Relaxed point defects in CaZn2P2 (P-3m1)

Each is one defect in a periodic cell, named by the atoms that it adds and removes. Nearby atoms may have rearranged, and its site needn't be the most stable one. Unless it was free, the lattice is the bulk crystal's, which may come from another functional.

One P vacancy (Ca10P19Zn20, charge +3), loosely relaxed in r2SCAN:
49
Lattice="6.0198 3.4756 6.8121 -4.0132 6.9511 6.8121 -4.0132 -6.9511 6.8121" pbc="T T T"
Zn -2.444 0.923 4.177
Zn 2.41 0.929 4.171
P -2.015 -1.169 5.044
P 4.007 2.339 5.046
Ca -1.963 -3.479 6.793
Ca -4.019 0.019 6.839
Ca -4.006 6.921 6.818
Ca 0.011 -0.1 6.891
Ca -2.102 3.505 6.896
Ca 2.124 3.539 6.91
P 0.045 -2.315 8.617
P -1.964 1.16 8.588
P 2.016 1.168 8.592
P -4.01 4.607 8.621
P 0.019 4.617 8.581
P -3.988 -2.328 8.677
P 4.059 4.655 8.708
Zn -3.986 -4.618 9.063
Zn 2.039 -1.151 9.331
Zn -1.927 -1.143 9.276
Zn 4.034 2.247 9.298
Zn -4.001 2.273 9.33
Zn 0.02 2.311 9.307
Zn -2.015 5.727 9.284
Zn 1.956 5.848 9.286
Zn -4.021 -1.829 10.97
Zn 0.012 -2.311 11.11
Zn -6.04 1.18 11.145
Zn -2.009 1.184 11.137
Zn 1.979 1.152 11.141
Zn -4.029 4.614 11.106
Zn -0.012 4.61 11.122
Zn 2.02 8.119 11.09
P -1.997 -1.169 11.844
P -4.025 2.31 11.831
P -0.01 2.326 11.826
P -2.044 5.781 11.831
P 1.969 5.818 11.841
P -6.046 -1.174 11.863
P 1.979 -1.153 11.859
Ca -4.009 0 13.629
Ca -0.025 0.047 13.605
Ca -1.99 3.464 13.621
Ca -0.024 6.931 13.663
P -2.012 1.171 15.423
P -6.017 1.167 15.49
P 0.015 4.624 15.453
Zn -0.051 2.329 16.076
Zn -3.973 2.366 16.089

One P vacancy (Ca10P19Zn20, charge -3), relaxed in r2SCAN:
49
Lattice="6.0198 3.4756 6.8121 -4.0132 6.9511 6.8121 -4.0132 -6.9511 6.8121" pbc="T T T"
Zn 1.783 1.094 4.285
P 3.884 2.294 4.947
P -2.022 -1.178 5.02
Zn -0.149 2.235 5.109
Ca -2.06 -3.514 6.774
Ca -0.015 -0.052 6.839
Ca 1.929 3.429 6.782
Ca -2.071 3.5 6.828
P -4.02 -2.291 8.452
P 4.058 4.652 8.531
P -0.014 -2.368 8.595
P -2.025 1.138 8.631
P 2.034 1.16 8.641
P -4.045 4.642 8.615
P 0.026 4.629 8.64
Zn -2.079 -1.198 9.269
Zn 1.989 -1.171 9.275
Zn -4.036 2.317 9.285
Zn -0.011 2.3 9.252
Zn -2.005 5.784 9.287
Zn -4.005 -4.623 9.433
Zn 4.008 2.466 9.418
Zn 2.131 5.711 9.407
Zn -4.195 -2.47 11.105
Zn -0.078 -2.349 11.116
Zn -2.045 1.099 11.111
Zn -6.09 1.152 11.112
Zn 1.904 8.092 11.128
Zn 2.015 1.156 11.16
Zn -4.088 4.598 11.161
Zn -0.021 4.639 11.154
P -2.103 -1.218 11.765
P 1.927 -1.18 11.773
P -6.134 -1.128 11.762
P -4.069 2.264 11.803
P -0.047 2.282 11.796
P -2.056 5.708 11.809
P 1.963 5.814 11.828
Ca 2.051 3.51 13.512
Ca 1.947 -3.478 13.592
Ca -4.025 -0.069 13.583
Ca -0.027 -0.038 13.597
Ca -2.025 3.432 13.59
Ca -0.055 6.959 13.578
P -6.004 1.103 15.28
P -2.001 1.117 15.385
P -0.004 4.623 15.378
Zn -4.049 2.231 16.074
Zn 0.007 2.285 16.065

One P vacancy (Ca10P19Zn20, charge -1), relaxed in r2SCAN:
49
Lattice="6.0198 3.4756 6.8121 -4.0132 6.9511 6.8121 -4.0132 -6.9511 6.8121" pbc="T T T"
Zn -1.843 1.267 4.279
Zn 1.727 1.159 4.415
P -1.972 -1.096 4.981
P 3.94 2.331 4.982
Ca 1.921 3.451 6.696
Ca -2.02 -3.482 6.827
Ca 0.058 -0.066 6.808
Ca -3.993 -0.006 6.801
Ca -2.023 3.574 6.808
P -3.987 -2.359 8.638
P 0.022 -2.329 8.6
P -1.965 1.161 8.552
P 2.033 1.17 8.579
P -3.991 4.644 8.601
P 0.039 4.632 8.606
P 4.076 4.654 8.624
Zn -2.028 -1.179 9.325
Zn 2.027 -1.168 9.286
Zn -3.988 2.313 9.271
Zn 0.014 2.315 9.276
Zn 4.026 2.341 9.274
Zn -1.97 5.819 9.326
Zn 2.043 5.782 9.293
Zn -3.958 -4.639 9.56
Zn -0.009 -2.293 11.149
Zn -2.004 1.141 11.111
Zn -6.052 1.196 11.126
Zn 2.017 1.204 11.123
Zn -3.994 4.621 11.132
Zn 0.027 4.613 11.131
Zn 1.967 8.151 11.125
Zn -4.177 -2.586 11.308
P -2.032 -1.155 11.792
P -6.108 -1.077 11.804
P 1.993 -1.098 11.79
P -4.027 2.308 11.805
P -0.004 2.307 11.802
P -1.973 5.723 11.816
P 2.081 5.794 11.8
Ca 2.003 -3.434 13.596
Ca -4.014 -0.03 13.597
Ca 0.014 0.008 13.62
Ca -1.991 3.458 13.609
Ca -0.003 6.963 13.586
P -6.013 1.148 15.4
P -1.981 1.151 15.414
P 0.036 4.632 15.398
Zn -4.033 2.28 16.125
Zn 0.052 2.304 16.149

One P vacancy (Ca10P19Zn20, charge +2, atomic moments summing to 0.3 μB), loosely relaxed in r2SCAN:
49
Lattice="6.0198 3.4756 6.8121 -4.0132 6.9511 6.8121 -4.0132 -6.9511 6.8121" pbc="T T T"
Zn 2.221 1.035 4.217
Zn -2.2 1.055 4.226
P -2.011 -1.15 5.02
P 3.995 2.34 5.03
Ca -1.995 -3.479 6.808
Ca 0.014 -0.056 6.845
Ca -4.003 6.948 6.818
Ca -2.055 3.5 6.854
Ca 2.072 3.507 6.86
P 0.035 -2.313 8.604
P -1.977 1.155 8.588
P 2.024 1.165 8.59
P -4.001 4.623 8.605
P 0.019 4.62 8.585
P -3.993 -2.344 8.675
P 4.057 4.652 8.672
Zn -4.002 -4.629 9.324
Zn -1.955 -1.152 9.288
Zn 2.034 -1.155 9.31
Zn -4 2.301 9.307
Zn 0.017 2.306 9.294
Zn 4.029 2.281 9.294
Zn -2.003 5.756 9.284
Zn 1.981 5.81 9.295
Zn -4.028 -2.048 11.028
Zn 0.004 -2.311 11.111
Zn -6.031 1.171 11.13
Zn -2.027 1.166 11.127
Zn 1.987 1.16 11.13
Zn -4.031 4.622 11.109
Zn -0.008 4.61 11.112
Zn 2.004 8.106 11.111
P -2.013 -1.178 11.837
P 1.983 -1.15 11.833
P -4.033 2.312 11.827
P -0.018 2.314 11.817
P -2.037 5.787 11.812
P 1.997 5.794 11.824
P -6.043 -1.173 11.852
Ca -4.012 -0.002 13.627
Ca -0.001 0.027 13.616
Ca -1.996 3.469 13.618
Ca 2 3.485 13.628
Ca -0.011 6.941 13.637
P -2.003 1.161 15.43
P 0.021 4.627 15.435
P -6.032 1.178 15.48
Zn -3.985 2.345 16.1
Zn -0.026 2.329 16.097

One P vacancy (Ca10P19Zn20, charge -4, atomic moments summing to 0.4 μB), relaxed in r2SCAN:
49
Lattice="6.0198 3.4756 6.8121 -4.0132 6.9511 6.8121 -4.0132 -6.9511 6.8121" pbc="T T T"
Zn 1.767 1.157 4.363
P 3.934 2.29 4.941
P -2.04 -1.225 5.013
Zn -0.201 2.216 5.147
Ca -2.069 -3.52 6.777
Ca -0.047 -0.031 6.807
Ca 1.921 3.43 6.755
Ca -2.065 3.476 6.8
P -4.018 -2.304 8.455
P 4.036 4.632 8.471
P -0.018 -2.37 8.59
P -2.027 1.143 8.644
P 2.024 1.155 8.639
P -4.048 4.639 8.605
P 0.019 4.635 8.642
Zn -0.01 2.311 9.241
Zn -2.087 -1.2 9.274
Zn 1.983 -1.174 9.263
Zn -4.04 2.318 9.272
Zn -2.011 5.797 9.291
Zn 4.002 2.467 9.408
Zn 2.137 5.7 9.407
Zn -4.074 -4.653 9.491
Zn -0.074 -2.357 11.118
Zn -6.078 1.149 11.114
Zn -2.016 1.128 11.12
Zn 1.941 8.108 11.131
Zn -4.126 -2.504 11.191
Zn 2.013 1.135 11.152
Zn -4.094 4.592 11.153
Zn -0.034 4.661 11.161
P -2.067 -1.173 11.766
P 1.933 -1.197 11.768
P -6.091 -1.127 11.754
P -4.06 2.269 11.803
P -0.025 2.305 11.797
P -2.076 5.715 11.807
P 1.921 5.83 11.826
Ca 2.076 3.515 13.5
Ca 1.952 -3.483 13.575
Ca -4.02 -0.072 13.582
Ca -0.02 -0.039 13.59
Ca -2.023 3.439 13.587
Ca -0.068 6.967 13.561
P -6.017 1.104 15.284
P -1.995 1.12 15.381
P -0.004 4.623 15.372
Zn -4.063 2.218 16.076
Zn 0.029 2.275 16.069

One interstitial P atom (Ca10P21Zn20, charge +1), loosely relaxed in r2SCAN:
51
Lattice="6.0198 3.4756 6.8121 -4.0132 6.9511 6.8121 -4.0132 -6.9511 6.8121" pbc="T T T"
P -1.51 2.605 3.743
Zn 2.157 1.122 4.248
P -2.094 -1.259 5.049
P 4.051 2.329 5.048
P 0.276 2.417 4.979
Ca -2.03 3.407 6.711
Ca -1.937 -3.476 6.791
Ca -0.027 0.031 6.777
Ca 2.07 3.537 6.857
P 0.052 -2.284 8.615
P -3.866 -2.22 8.614
P -1.971 1.193 8.588
P 2.006 1.185 8.626
P -4.01 4.623 8.579
P -0.044 4.613 8.559
P 4.088 4.664 8.781
Zn -3.669 -4.51 9.092
Zn -1.889 -1.083 9.302
Zn 2.026 -1.14 9.332
Zn -3.999 2.313 9.294
Zn 0.004 2.334 9.314
Zn 4.026 2.255 9.344
Zn -2.033 5.758 9.285
Zn 1.82 5.831 9.311
Zn 0.026 -2.316 11.142
Zn -1.999 1.207 11.133
Zn -4.06 4.629 11.09
Zn -0.226 4.593 11.116
Zn 2.032 8.104 11.147
Zn -3.83 -2.16 11.157
Zn 1.92 1.11 11.156
Zn -6.025 1.176 11.15
Zn 3.335 4.275 11.228
P -5.978 -1.165 11.829
P -4.02 2.325 11.811
P -0.04 2.332 11.847
P -2.134 5.805 11.812
P 1.672 5.763 11.84
P 1.992 -1.176 11.876
P -1.903 -1.075 11.869
Ca -7.962 -0.02 13.624
Ca -3.957 0.011 13.592
Ca -2.014 3.496 13.636
Ca 0.043 0.052 13.675
Ca 1.928 3.492 13.712
Ca -0.08 6.96 13.662
P -5.884 1.128 15.393
P -1.967 1.172 15.445
P 0.006 4.639 15.465
Zn -3.933 2.376 16.132
Zn 0.053 2.302 16.155

One interstitial P atom (Ca10P21Zn20, charge +3), relaxed in r2SCAN:
51
Lattice="6.0198 3.4756 6.8121 -4.0132 6.9511 6.8121 -4.0132 -6.9511 6.8121" pbc="T T T"
Zn 2.017 0.823 4.241
Zn -2.129 1.097 4.27
P 0.113 2.407 5.04
P 3.836 2.39 5.007
P -2.008 -1.144 5.068
Ca -2.068 3.488 6.848
Ca -2.006 -3.474 6.863
Ca 0.017 -0.022 6.852
Ca 5.951 3.471 6.884
Ca 1.969 3.438 7.102
P -4.083 -2.311 8.641
P -2.018 1.158 8.607
P -4.048 4.599 8.629
P 0.021 -2.312 8.663
P 2.009 1.126 8.68
P -0.035 4.598 8.666
P 3.987 4.62 8.672
Zn -4.069 -4.658 9.231
Zn -2.036 -1.127 9.223
Zn 2.055 -1.155 9.309
Zn -4.052 2.295 9.312
Zn -0.012 2.277 9.347
Zn -2.053 5.684 9.309
Zn 1.946 5.764 9.335
Zn 4.014 2.27 9.363
P -2.098 -3.487 10.965
Zn -2.051 1.266 11.034
Zn 1.959 8.036 11.031
Zn -4.372 -2.162 11.054
Zn 0.236 -2.185 11.057
Zn -6.059 1.162 11.128
Zn -4.058 4.566 11.141
Zn 1.989 1.181 11.176
Zn -0.031 4.567 11.161
P -2.109 -1.358 11.821
P 1.955 5.79 11.847
P -6.247 -1.13 11.857
P 2.043 -1.11 11.921
P -4.055 2.244 11.864
P -0.051 2.25 11.863
P -2.048 5.661 11.889
Ca -4.097 -0.065 13.65
Ca -0.044 -0.028 13.644
Ca -2.029 3.417 13.644
Ca 1.963 3.475 13.637
Ca -0.049 6.916 13.667
P -2.047 1.109 15.408
P -0.014 4.623 15.438
P -6.051 1.1 15.458
Zn -4.019 2.278 16.028
Zn -0.106 2.34 16.055

One interstitial P atom (Ca10P21Zn20, charge -1), loosely relaxed in r2SCAN:
51
Lattice="6.0198 3.4756 6.8121 -4.0132 6.9511 6.8121 -4.0132 -6.9511 6.8121" pbc="T T T"
Zn 2.312 1.053 4.184
P 0.726 2.704 4.28
Zn -2.178 1.087 4.379
P -2.114 -1.229 5.041
P 4.158 2.276 5.034
P -0.558 2.014 5.755
Ca 1.867 3.39 6.743
Ca -1.994 -3.487 6.772
Ca -4.004 6.936 6.812
Ca -0.009 -0.224 6.976
Ca -2.207 3.623 6.971
P -3.987 -2.232 8.426
P -0.004 4.648 8.633
P 4 4.632 8.647
P 0.01 -2.404 8.69
P 1.985 1.138 8.654
P -2.04 1.164 8.68
P -4.09 4.67 8.692
Zn -3.998 -4.638 8.974
Zn -1.997 -1.159 9.297
Zn -0.03 2.322 9.265
Zn -2.033 5.804 9.301
Zn 1.999 5.801 9.32
Zn 2.004 -1.187 9.358
Zn -4.042 2.309 9.359
Zn 3.947 2.335 9.36
Zn -3.895 -2.036 10.967
Zn -1.981 1.228 11.148
Zn -0.079 4.662 11.138
Zn 2.106 8.097 11.125
Zn 0.006 -2.362 11.194
Zn 1.951 1.115 11.167
Zn -6.017 1.154 11.164
Zn -4.083 4.675 11.17
P -5.947 -1.17 11.782
P -1.923 -1.058 11.829
P -4.027 2.339 11.844
P -0.011 2.362 11.834
P -2.072 5.811 11.837
P 1.874 5.813 11.832
P 1.989 -1.199 11.854
Ca -3.942 -0.041 13.573
Ca -0.001 0.029 13.606
Ca -1.992 3.466 13.624
Ca 2.004 3.548 13.59
Ca -0.045 6.959 13.654
P -5.913 1.097 15.242
P -1.962 1.153 15.407
P -0.004 4.64 15.437
Zn -3.974 2.251 16.101
Zn 0.03 2.305 16.064

One interstitial P atom (Ca10P21Zn20, charge -3), relaxed in r2SCAN:
51
Lattice="6.0198 3.4756 6.8121 -4.0132 6.9511 6.8121 -4.0132 -6.9511 6.8121" pbc="T T T"
Ca 0.023 -0.004 0.134
P 0.523 0.237 3.106
Zn -1.921 1.228 4.298
Zn 1.923 1.111 4.691
P -2.132 -1.112 4.982
P 3.958 2.276 5.021
P -0.111 2.4 5.383
Ca -1.929 -3.345 6.582
Ca -0.049 -0.031 6.847
Ca -2.114 3.507 6.936
Ca 1.953 3.489 6.903
P -3.966 -2.36 8.622
P 0.021 -2.307 8.634
P -2.03 1.111 8.607
P -4.125 4.482 8.598
P 3.9 4.68 8.606
P 1.947 1.164 8.672
P -0.055 4.664 8.697
Zn -3.65 -4.648 8.986
Zn -1.75 6.167 8.974
Zn -1.985 -1.191 9.283
Zn 1.996 -1.17 9.3
Zn -4.09 2.231 9.253
Zn -0.072 2.305 9.332
Zn 3.989 2.324 9.289
Zn 1.948 5.78 9.3
Zn -3.936 4.861 11.033
Zn -0.013 -2.376 11.142
Zn -2.056 1.14 11.097
Zn -4.039 -2.44 11.173
Zn -6.031 1.123 11.197
Zn 1.923 1.135 11.173
Zn -0.105 4.662 11.215
Zn 1.959 8.072 11.196
P -4.029 2.345 11.674
P -6.053 -1.204 11.845
P -2.009 -1.218 11.783
P 1.96 -1.207 11.827
P 1.963 5.766 11.837
P -0.079 2.275 11.861
P -1.978 5.668 12.218
Ca -3.876 -0.012 13.431
Ca 1.962 3.463 13.614
Ca -0.017 -0.044 13.65
Ca -2.085 3.371 13.698
Ca -0.023 6.874 13.71
P -5.605 1.403 14.763
P -1.974 1.121 15.455
P -0.041 4.512 15.464
Zn -3.986 2.313 16.115
Zn 0.008 2.224 16.164

One interstitial P atom (Ca10P21Zn20, charge +2, atomic moments summing to 0.5 μB), relaxed in r2SCAN:
51
Lattice="6.0198 3.4756 6.8121 -4.0132 6.9511 6.8121 -4.0132 -6.9511 6.8121" pbc="T T T"
Zn 1.987 0.864 4.234
Zn -2.102 1.134 4.287
P 3.897 2.353 5.011
P -2.027 -1.138 5.059
P 0.023 2.367 5.053
Ca -2.008 -3.477 6.846
Ca 0.005 -0.011 6.846
Ca -2.062 3.478 6.845
Ca 5.95 3.465 6.866
Ca 1.975 3.439 7.081
P -4.078 -2.31 8.621
P 0.021 -2.319 8.639
P -2.023 1.153 8.604
P -4.047 4.602 8.632
P 2.006 1.124 8.678
P -0.038 4.602 8.664
P 3.993 4.62 8.665
Zn -4.051 -4.65 9.23
Zn -2.036 -1.146 9.222
Zn 2.045 -1.165 9.298
Zn -4.043 2.293 9.316
Zn -0.026 2.276 9.343
Zn -2.052 5.703 9.3
Zn 1.953 5.763 9.336
Zn 4.007 2.28 9.36
Zn -4.325 -2.181 11.049
P -2.105 -3.493 11.134
Zn 0.199 -2.201 11.059
Zn -6.058 1.159 11.129
Zn -2.057 1.198 11.066
Zn -4.071 4.581 11.147
Zn 1.962 8.046 11.062
Zn 1.986 1.175 11.173
Zn -0.041 4.572 11.156
P -2.079 -1.267 11.828
P 1.952 5.775 11.846
P -6.207 -1.143 11.855
P 2.037 -1.125 11.903
P -4.059 2.259 11.854
P -0.058 2.256 11.852
P -2.057 5.681 11.878
Ca -4.075 -0.061 13.638
Ca -0.046 -0.031 13.636
Ca -2.034 3.416 13.636
Ca 1.963 3.474 13.621
Ca -0.042 6.926 13.653
P -6.046 1.104 15.436
P -2.043 1.111 15.414
P -0.01 4.618 15.433
Zn -4.025 2.28 16.048
Zn -0.096 2.327 16.058

One interstitial Ca atom (Ca11P20Zn20, charge +1, atomic moments summing to 0.4 μB), relaxed in r2SCAN:
51
Lattice="6.0198 3.4756 6.8121 -4.0132 6.9511 6.8121 -4.0132 -6.9511 6.8121" pbc="T T T"
Ca 0.003 -0.002 3.403
Zn -2.211 1.306 4.419
Zn 2.221 1.253 4.42
P -0.025 2.335 4.945
P -2.07 -1.152 4.954
P 4.105 2.363 5.057
Ca -2.003 -3.478 6.81
Ca -0.034 -0.02 6.849
Ca -2.001 3.474 6.81
Ca 2.012 3.472 6.767
P 0.018 -2.336 8.606
P -3.988 -2.23 8.562
P 1.922 1.112 8.566
P -2.015 1.153 8.593
P 0.117 4.581 8.571
P 4.006 4.651 8.634
P -3.978 4.614 8.669
Zn -4.013 -4.434 9.187
Zn 3.809 2.214 9.202
Zn -1.793 5.643 9.201
Zn -1.973 -1.155 9.308
Zn 2.008 -1.184 9.297
Zn -4.011 2.269 9.314
Zn -0.039 2.295 9.296
Zn 2.015 5.811 9.323
Zn -4.009 -2.272 11.112
Zn 0.009 -2.295 11.132
Zn -6.046 1.15 11.124
Zn -2.011 1.141 11.116
Zn 1.943 1.158 11.119
Zn 0.001 4.615 11.113
Zn 2.05 8.132 11.135
Zn -4.01 4.43 11.239
P -6.004 -1.158 11.836
P -2.007 -1.166 11.813
P 1.997 -1.144 11.823
P -0.039 2.319 11.808
P -1.994 5.77 11.798
P -4.031 2.227 11.866
P 1.899 5.845 11.864
Ca -7.983 0.019 13.583
Ca -3.979 -0.023 13.645
Ca -0.016 0.01 13.6
Ca -1.984 3.463 13.643
Ca 1.981 3.497 13.599
Ca 0.001 6.953 13.666
P -1.961 1.156 15.436
P 0.009 4.638 15.429
P -5.948 1.148 15.481
Zn -3.942 2.315 16.132
Zn 0.012 2.33 16.124

P in place of one Ca atom (Ca9P21Zn20, charge +1), relaxed in r2SCAN:
50
Lattice="6.0198 3.4756 6.8121 -4.0132 6.9511 6.8121 -4.0132 -6.9511 6.8121" pbc="T T T"
Zn 1.944 1.119 4.28
Zn -2.035 1.158 4.277
P -2.038 -1.155 4.988
P -0.001 2.298 5.017
P 4.214 2.382 5.179
Ca -2.064 -3.496 6.827
Ca -0.004 0.016 6.831
Ca -1.979 3.435 6.792
Ca 2.013 3.492 6.839
P -3.997 4.807 8.367
P 0.002 -2.309 8.644
P -1.992 1.166 8.598
P 2.025 1.179 8.575
P -0.004 4.642 8.602
P 4.013 4.639 8.601
P -4.045 -2.294 8.689
Zn -4.033 -4.688 9.229
Zn -4.011 2.288 9.229
Zn -2.005 -1.146 9.314
Zn 1.99 -1.113 9.339
Zn 0.017 2.32 9.301
Zn 4.008 2.353 9.271
Zn -2.002 5.812 9.275
Zn 2.017 5.751 9.274
Zn 2.011 7.986 10.989
Zn -3.932 -2.412 11.112
Zn 1.985 1.148 11.1
Zn -2.014 1.166 11.117
Zn -0.009 4.609 11.105
Zn 0.019 -2.286 11.178
Zn -6.109 1.2 11.153
Zn -4.056 4.685 11.273
P -4.051 2.36 11.708
P -2.062 -1.145 11.838
P 1.972 -1.116 11.83
P -0.023 2.309 11.82
P -2.034 5.784 11.792
P 1.973 5.767 11.843
P -6.212 -1.097 11.968
P 2.037 9.766 13.38
Ca -4.037 0.018 13.635
Ca 0.013 -0.036 13.619
Ca -2.014 3.484 13.613
Ca 2.001 3.466 13.61
Ca -0.038 6.922 13.609
P -2.005 1.163 15.389
P -0.013 4.646 15.431
P -5.964 1.199 15.503
Zn -0.042 2.346 16.036
Zn -3.967 2.35 16.143

P in place of one Ca atom (Ca9P21Zn20, charge -1), relaxed in r2SCAN:
50
Lattice="6.0198 3.4756 6.8121 -4.0132 6.9511 6.8121 -4.0132 -6.9511 6.8121" pbc="T T T"
Zn -2.008 1.127 4.286
Zn 1.997 1.128 4.286
P 4.09 2.468 4.944
P -0.018 2.318 5.028
P -2.032 -1.148 5.065
Ca -2.058 -3.509 6.83
Ca -4.015 0.002 6.828
Ca -0.005 0.033 6.817
Ca 2.013 3.506 6.802
Ca -2.161 3.58 6.833
P -4.025 -2.315 8.631
P 0.007 -2.282 8.591
P -2.004 1.178 8.635
P 2.036 1.208 8.564
P -0.02 4.631 8.606
P 4.021 4.624 8.597
P -4.004 4.576 8.881
Zn -4.032 -4.689 9.239
Zn 2.024 5.718 9.242
Zn -2.008 -1.143 9.295
Zn 2.016 -1.096 9.289
Zn 0.014 2.315 9.295
Zn 4.044 2.339 9.287
Zn -2.041 5.809 9.311
Zn -4.01 2.29 9.405
Zn 2.018 7.903 10.968
Zn -4.041 -2.383 11.103
Zn -0.014 -2.201 11.11
Zn 2.016 1.185 11.107
Zn -6.048 1.283 11.146
Zn -0.047 4.628 11.122
Zn -2.042 1.184 11.166
Zn -4.012 4.627 11.272
P -6.09 -1.031 11.736
P -2.107 -1.133 11.825
P 1.975 -1.088 11.784
P -0.027 2.318 11.83
P 1.988 5.707 11.823
P -1.98 5.83 11.909
P -4.019 2.318 11.963
P 2.012 9.394 12.951
Ca 0.02 -0.049 13.605
Ca -1.99 3.525 13.642
Ca 0.139 7.078 13.62
Ca -4.085 0.007 13.658
P -2.004 1.15 15.386
P 0.022 4.677 15.422
P -6.014 1.162 15.473
Zn -0.025 2.354 16.045
Zn -4.02 2.347 16.065

P in place of one Ca atom (Ca9P21Zn20, charge -3), loosely relaxed in r2SCAN:
50
Lattice="6.0198 3.4756 6.8121 -4.0132 6.9511 6.8121 -4.0132 -6.9511 6.8121" pbc="T T T"
Zn -2.056 1.154 4.32
Zn 1.944 1.071 4.5
P -2.053 -1.172 5.004
P 3.981 2.302 4.986
P -0.08 2.318 5.094
Ca -0.044 -0.03 6.813
Ca 2.051 3.503 6.789
Ca -2.105 3.607 6.77
Ca -2.064 -3.648 6.852
P -3.98 -2.308 8.497
P 2.005 1.215 8.518
P 0.029 -2.304 8.56
P -2.025 1.16 8.585
P -0.007 4.649 8.634
P 4.015 4.665 8.628
P -4.075 4.485 8.739
Zn -2.119 5.778 8.908
P -1.992 -5.587 8.953
Zn -1.981 -1.179 9.241
Zn 2.061 -1.145 9.226
Zn -0.024 2.316 9.249
Zn 4.057 2.345 9.211
Zn 2.027 5.795 9.31
Zn -4.094 -4.556 9.365
Zn -4.128 2.204 9.367
Zn 1.998 1.193 11.035
Zn -3.992 -2.368 11.054
Zn 0.027 -2.35 11.142
Zn -2.045 1.139 11.105
Zn -0.105 4.666 11.133
Zn 1.956 8.116 11.132
Zn -4.037 4.581 11.165
P -6.009 -1.28 11.517
P 1.955 -1.082 11.637
Zn -6.146 1.049 11.698
P -2.026 -1.192 11.767
P -0.042 2.306 11.771
P 1.933 5.792 11.822
P -4.051 2.241 11.85
P -2.076 5.743 11.934
Ca 0.036 -0.06 13.559
Ca -4.041 -0.037 13.631
Ca -2.026 3.447 13.61
Ca 1.978 3.482 13.571
Ca 0.001 6.973 13.618
P -6.758 0.307 13.996
P -1.99 1.126 15.329
P -0.009 4.62 15.267
Zn 0.008 2.343 15.971
Zn -3.893 2.362 16.122

P in place of one Ca atom (Ca9P21Zn20, charge -2, atomic moments summing to 0.5 μB), relaxed in r2SCAN:
50
Lattice="6.0198 3.4756 6.8121 -4.0132 6.9511 6.8121 -4.0132 -6.9511 6.8121" pbc="T T T"
Zn -2.069 1.155 4.305
Zn 1.933 1.108 4.515
P 3.962 2.297 4.949
P -2.055 -1.171 4.983
P -0.079 2.31 5.056
Ca -2.042 -3.592 6.786
Ca -0.053 -0.029 6.801
Ca -2.076 3.546 6.819
Ca 2.042 3.507 6.782
P -3.966 -2.35 8.515
P 0.014 -2.322 8.538
P 2.016 1.196 8.5
P -2.013 1.147 8.586
P -0.016 4.645 8.618
P 3.979 4.656 8.63
P -4.014 4.58 8.677
Zn 2.034 -1.152 9.198
Zn -0.007 2.307 9.244
Zn 4.055 2.344 9.202
Zn -4.082 -4.637 9.328
Zn -1.985 -1.191 9.26
Zn -4.076 2.274 9.33
Zn 2.002 5.797 9.311
Zn -2.053 5.715 9.395
Zn 1.995 1.189 11.024
Zn -4.015 -2.363 11.065
Zn 0.001 -2.348 11.123
Zn -2.035 1.134 11.101
Zn -4.068 4.574 11.147
Zn 1.964 8.121 11.132
Zn -0.04 4.636 11.154
Zn -6.109 1.092 11.469
P 1.935 -1.09 11.616
P -6.015 -1.272 11.656
P -2.046 -1.182 11.78
P -4.033 2.258 11.832
P -0.034 2.302 11.771
P 1.945 5.795 11.838
P -2.06 5.736 11.908
Ca 0.034 -0.077 13.56
Ca -4.12 -0.004 13.632
Ca -2.004 3.436 13.62
Ca 1.987 3.463 13.587
Ca 0.03 6.984 13.626
P -6.987 0.613 13.885
P 0.015 4.616 15.335
P -1.977 1.131 15.352
P -5.957 1.158 15.697
Zn 0.034 2.313 16.032
Zn -3.914 2.35 16.1

P in place of one Zn atom (Ca10P21Zn19, charge +3), relaxed in r2SCAN:
50
Lattice="6.0198 3.4756 6.8121 -4.0132 6.9511 6.8121 -4.0132 -6.9511 6.8121" pbc="T T T"
Zn -2.12 1.091 4.424
Zn 2.126 1.078 4.433
P -0.001 2.318 4.738
P -2.025 -1.181 5.001
P 4.018 2.325 5.031
Ca -1.956 -3.462 6.734
Ca 0.019 -0.058 6.811
Ca -2.034 3.494 6.811
Ca 2.046 3.503 6.775
P 0.036 -2.311 8.595
P -1.987 1.119 8.561
P 2.063 1.2 8.576
P -3.971 4.624 8.592
P 0.052 4.649 8.572
P -2.154 -5.694 8.695
P -4.019 -2.52 8.689
P 4.221 4.756 8.691
P -3.999 -4.634 9.337
Zn -1.934 -1.178 9.325
Zn 2.047 -1.163 9.308
Zn -3.984 2.29 9.29
Zn 0.017 2.301 9.281
Zn 4.092 2.269 9.342
Zn -2.015 5.74 9.353
Zn 1.988 5.857 9.356
Zn 0.017 -2.306 11.118
Zn -6.028 1.182 11.12
Zn -2.014 1.19 11.096
Zn 1.976 1.151 11.112
Zn -4.009 4.614 11.119
Zn 0 4.61 11.122
Zn 1.994 8.101 11.139
Zn -4.022 -2.172 11.216
P -6.051 -1.153 11.825
P 1.988 -1.153 11.826
P -2.006 -1.14 11.808
P -4.019 2.312 11.805
P -0.016 2.321 11.796
P -2.007 5.762 11.818
P 1.979 5.788 11.825
Ca -0.048 0.05 13.537
Ca -4.009 0.017 13.58
Ca -1.999 3.461 13.618
Ca 1.985 3.465 13.593
Ca 0.019 6.926 13.654
P -2.076 1.157 15.426
P 0.049 4.581 15.429
Zn -0.098 2.295 16.166
Zn -4.029 2.392 16.174
Ca -1.989 3.436 20.374
